Relaxed structures from a DFT study of N on O's site next to O on N's site in Si2N2O (Cmc21)

They can include metastable forms, forms that only their symmetry keeps from distorting, and reference structures, such as a clean host or a free molecule. Many lattices were held, and may come from another functional. Learned potentials proposed many of the starting structures, and made any amorphous part.

A supercell with the defect (32 N, 16 O and 32 Si atoms, charge -2), relaxed in r2SCAN:
80
Lattice="8.8847 5.501 0 4.4423 -8.2515 4.8559 4.4423 2.7505 -9.7118" pbc="T T T"
N 11.004 4.871 -8.848
Si 7.321 -0.82 -7.275
Si 6.015 1.932 -7.284
Si 11.738 1.923 -7.277
Si 10.491 4.697 -7.259
O 4.439 1.603 -7.08
O 8.895 4.381 -7.057
N 6.936 0.684 -6.52
N 10.807 0.679 -6.531
N 6.402 3.429 -6.515
N 11.366 3.418 -6.496
N 15.266 3.441 -6.533
N 10.843 6.195 -6.495
Si 6.035 -1.938 -4.852
Si 10.409 0.82 -4.857
Si 16.195 0.755 -4.872
Si 11.8 -1.912 -4.847
Si 7.247 0.867 -4.815
Si 6.017 3.554 -4.827
Si 11.752 3.568 -4.839
Si 10.49 6.366 -4.829
O 8.907 -4.403 -4.703
O 8.843 1.192 -4.612
O 13.335 3.858 -4.597
O 13.273 -1.358 -4.386
N 6.427 -3.445 -4.115
N 11.322 -3.387 -4.058
N 6.932 -0.682 -4.1
N 10.743 -0.7 -4.123
N 15.778 -0.733 -4.15
N 6.288 2.053 -4.071
N 11.36 2.057 -4.097
N 10.861 4.836 -4.091
Si 16.176 -0.85 -2.497
Si 6.039 -3.59 -2.447
Si 11.75 -3.566 -2.418
Si 7.259 -0.776 -2.412
Si 10.428 -0.827 -2.44
Si 3.213 1.939 -2.439
Si 11.764 1.916 -2.434
Si 10.524 4.729 -2.411
Si 5.61 1.946 -2.282
O 13.341 1.602 -2.209
O 8.938 4.452 -2.163
O 8.846 -1.08 -2.144
N 6.952 -4.831 -1.698
N 6.387 -2.079 -1.678
N 11.36 -2.058 -1.663
N 2.149 0.701 -1.663
N 6.784 0.686 -1.664
N 10.859 0.671 -1.679
N 11.396 3.425 -1.673
N 6.36 3.483 -1.735
O 4.728 2.087 -0.768
Si 5.786 3.406 -0.087
Si 7.328 -4.681 -0.021
Si 2.872 -1.924 0.003
Si 6.024 -1.932 -0.001
Si 11.768 -1.927 0.002
Si 1.627 0.85 -0.025
Si 7.268 0.842 -0.014
Si 10.456 0.816 -0.015
O 8.877 1.097 0.148
O 8.889 -4.274 0.204
O 13.34 -1.585 0.249
O 4.447 -1.623 0.25
N 6.392 -3.44 0.746
N 11.426 -3.443 0.739
N 6.965 -6.157 0.761
N 1.976 -0.667 0.757
N 6.93 -0.684 0.763
N 10.835 -0.683 0.756
N 11.368 2.067 0.759
Si 6.047 -3.611 2.427
Si 11.775 -3.581 2.427
Si 10.46 -0.828 2.428
O 4.455 -3.921 2.661
O 8.878 -1.139 2.671
N 7.033 -4.8 3.172
N 11.393 -2.052 3.157

A supercell with the defect (32 N, 16 O and 32 Si atoms, charge -2), relaxed in HSE06:
80
Lattice="8.8847 5.501 0 4.4423 -8.2515 4.8559 4.4423 2.7505 -9.7118" pbc="T T T"
N 11.009 4.874 -8.845
Si 7.318 -0.818 -7.274
Si 6.018 1.935 -7.283
Si 11.736 1.925 -7.276
Si 10.492 4.699 -7.258
O 4.44 1.624 -7.091
O 8.896 4.4 -7.061
N 6.924 0.68 -6.515
N 10.819 0.675 -6.526
N 6.415 3.426 -6.509
N 11.355 3.414 -6.493
N 15.278 3.437 -6.528
N 10.857 6.191 -6.491
Si 6.036 -1.942 -4.851
Si 10.41 0.816 -4.856
Si 16.197 0.754 -4.87
Si 11.807 -1.915 -4.847
Si 7.243 0.865 -4.812
Si 6.019 3.551 -4.824
Si 11.749 3.564 -4.839
Si 10.493 6.363 -4.829
O 8.91 -4.416 -4.711
O 8.841 1.171 -4.622
O 13.335 3.837 -4.608
O 13.276 -1.36 -4.386
N 6.439 -3.443 -4.11
N 11.321 -3.386 -4.055
N 6.918 -0.68 -4.095
N 10.755 -0.699 -4.12
N 15.773 -0.731 -4.147
N 6.293 2.054 -4.062
N 11.346 2.06 -4.092
N 10.874 4.839 -4.087
Si 16.175 -0.848 -2.497
Si 6.04 -3.588 -2.446
Si 11.75 -3.564 -2.416
Si 7.256 -0.774 -2.411
Si 10.429 -0.825 -2.44
Si 3.209 1.943 -2.44
Si 11.759 1.919 -2.433
Si 10.525 4.731 -2.41
Si 5.611 1.953 -2.277
O 8.845 -1.063 -2.158
O 13.339 1.621 -2.223
O 8.938 4.467 -2.177
N 6.938 -4.835 -1.692
N 6.398 -2.083 -1.673
N 11.349 -2.061 -1.659
N 2.157 0.7 -1.661
N 6.77 0.683 -1.66
N 10.867 0.668 -1.674
N 11.383 3.423 -1.668
N 6.369 3.482 -1.73
O 4.735 2.101 -0.768
Si 5.788 3.406 -0.086
Si 7.325 -4.684 -0.019
Si 2.868 -1.926 0.004
Si 6.025 -1.935 0
Si 11.766 -1.928 0.003
Si 1.63 0.849 -0.025
Si 7.262 0.84 -0.013
Si 10.454 0.814 -0.013
O 8.873 1.079 0.139
O 8.889 -4.292 0.194
O 4.446 -1.644 0.24
O 13.341 -1.603 0.236
N 11.414 -3.439 0.743
N 6.957 -6.155 0.766
N 6.404 -3.437 0.751
N 1.987 -0.663 0.762
N 6.917 -0.681 0.768
N 10.846 -0.679 0.76
N 11.354 2.071 0.764
Si 6.05 -3.609 2.429
Si 11.773 -3.578 2.428
Si 10.463 -0.826 2.429
O 4.456 -3.903 2.649
O 8.879 -1.121 2.657
N 7.027 -4.803 3.175
N 11.385 -2.054 3.162

A supercell with the defect (32 N, 16 O and 32 Si atoms, charge -2), relaxed in PBEsol:
80
Lattice="8.8847 5.501 0 4.4423 -8.2515 4.8559 4.4423 2.7505 -9.7118" pbc="T T T"
N 10.986 4.876 -8.853
Si 7.321 -0.826 -7.278
Si 6.01 1.924 -7.286
Si 11.739 1.917 -7.28
Si 10.481 4.693 -7.257
O 4.438 1.559 -7.068
O 8.891 4.346 -7.033
N 6.954 0.686 -6.526
N 10.786 0.68 -6.543
N 6.382 3.429 -6.519
N 11.381 3.421 -6.504
N 15.244 3.444 -6.541
N 10.822 6.2 -6.499
Si 6.029 -1.933 -4.854
Si 11.824 -1.919 -4.858
Si 10.411 0.817 -4.86
Si 16.2 0.759 -4.877
Si 7.256 0.872 -4.816
Si 6.015 3.558 -4.825
Si 11.755 3.571 -4.841
Si 10.487 6.375 -4.825
O 8.908 -4.378 -4.692
O 8.849 1.217 -4.587
O 13.335 3.89 -4.571
O 13.281 -1.321 -4.368
N 15.787 -0.74 -4.161
N 6.416 -3.448 -4.123
N 11.331 -3.387 -4.058
N 6.949 -0.684 -4.109
N 10.739 -0.712 -4.136
N 11.38 2.05 -4.107
N 6.28 2.051 -4.071
N 10.844 4.833 -4.099
Si 16.179 -0.859 -2.501
Si 6.041 -3.598 -2.449
Si 11.75 -3.572 -2.415
Si 7.258 -0.777 -2.415
Si 10.427 -0.834 -2.449
Si 3.237 1.942 -2.428
Si 11.774 1.908 -2.439
Si 10.531 4.728 -2.411
Si 5.609 1.95 -2.296
O 13.347 1.564 -2.19
O 8.844 -1.094 -2.127
O 8.947 4.433 -2.136
N 6.977 -4.832 -1.706
N 6.375 -2.079 -1.686
N 11.371 -2.057 -1.666
N 2.159 0.704 -1.667
N 6.769 0.689 -1.669
N 10.849 0.67 -1.689
N 11.417 3.425 -1.682
N 6.357 3.482 -1.739
O 4.688 2.11 -0.768
Si 5.784 3.425 -0.086
Si 7.336 -4.68 -0.02
Si 2.877 -1.92 0
Si 6.021 -1.929 -0.005
Si 11.772 -1.92 0.003
Si 7.263 0.849 -0.019
Si 10.449 0.82 -0.021
Si 1.628 0.853 -0.028
O 8.871 1.134 0.15
O 8.893 -4.242 0.232
O 4.448 -1.592 0.272
O 13.339 -1.548 0.275
N 6.377 -3.445 0.735
N 11.448 -3.448 0.732
N 10.813 -0.686 0.748
N 6.987 -6.161 0.763
N 1.961 -0.671 0.751
N 6.946 -0.686 0.754
N 11.378 2.064 0.751
Si 6.038 -3.618 2.422
Si 11.787 -3.585 2.426
Si 10.451 -0.833 2.426
O 4.45 -3.958 2.674
O 8.875 -1.175 2.692
N 11.408 -2.049 3.147
N 7.042 -4.796 3.16

A supercell with the defect (32 N, 16 O and 32 Si atoms, charge -2), relaxed in RPBE:
80
Lattice="8.8847 5.501 0 4.4423 -8.2515 4.8559 4.4423 2.7505 -9.7118" pbc="T T T"
N 10.985 4.878 -8.852
Si 7.325 -0.834 -7.279
Si 6.002 1.913 -7.287
Si 11.744 1.908 -7.279
Si 10.477 4.685 -7.256
O 4.436 1.501 -7.055
O 8.89 4.292 -7.027
N 10.757 0.687 -6.551
N 15.214 3.45 -6.551
N 6.98 0.691 -6.534
N 6.353 3.432 -6.528
N 11.407 3.425 -6.51
N 10.79 6.207 -6.505
Si 6.023 -1.922 -4.856
Si 11.815 -1.909 -4.861
Si 10.405 0.83 -4.86
Si 16.2 0.767 -4.88
Si 7.264 0.882 -4.818
Si 6.009 3.566 -4.827
Si 11.762 3.582 -4.84
Si 10.48 6.385 -4.824
O 8.903 -4.333 -4.68
O 8.851 1.272 -4.567
O 13.335 3.948 -4.552
O 13.276 -1.302 -4.378
N 15.801 -0.74 -4.167
N 6.388 -3.449 -4.133
N 11.334 -3.385 -4.06
N 6.979 -0.688 -4.119
N 10.715 -0.71 -4.142
N 6.257 2.046 -4.085
N 11.409 2.046 -4.115
N 10.817 4.829 -4.106
Si 6.037 -3.608 -2.451
Si 16.183 -0.868 -2.503
Si 11.752 -3.581 -2.416
Si 7.265 -0.787 -2.417
Si 10.423 -0.843 -2.448
Si 3.241 1.937 -2.429
Si 11.784 1.898 -2.439
Si 10.528 4.717 -2.411
Si 5.602 1.94 -2.298
O 13.351 1.509 -2.171
O 8.846 -1.146 -2.108
O 8.949 4.382 -2.113
N 7.009 -4.825 -1.716
N 6.348 -2.076 -1.696
N 11.399 -2.053 -1.673
N 2.145 0.704 -1.674
N 6.791 0.691 -1.678
N 10.829 0.674 -1.698
N 11.448 3.427 -1.69
N 6.338 3.486 -1.749
O 4.686 2.083 -0.761
Si 5.779 3.425 -0.09
Si 7.344 -4.67 -0.021
Si 2.886 -1.911 0
Si 6.016 -1.919 -0.006
Si 11.779 -1.914 0.005
Si 10.45 0.827 -0.023
Si 1.619 0.859 -0.03
Si 7.275 0.856 -0.02
O 8.894 -4.191 0.25
O 8.879 1.186 0.161
O 4.451 -1.537 0.291
O 13.338 -1.496 0.3
N 11.476 -3.456 0.723
N 6.349 -3.45 0.725
N 1.937 -0.676 0.742
N 6.975 -0.69 0.746
N 10.787 -0.693 0.739
N 11.407 2.059 0.742
N 7.011 -6.164 0.75
Si 6.027 -3.624 2.42
Si 11.793 -3.594 2.425
Si 10.443 -0.842 2.424
O 4.446 -4.008 2.692
O 8.873 -1.228 2.712
N 11.43 -2.045 3.136
N 7.051 -4.789 3.152
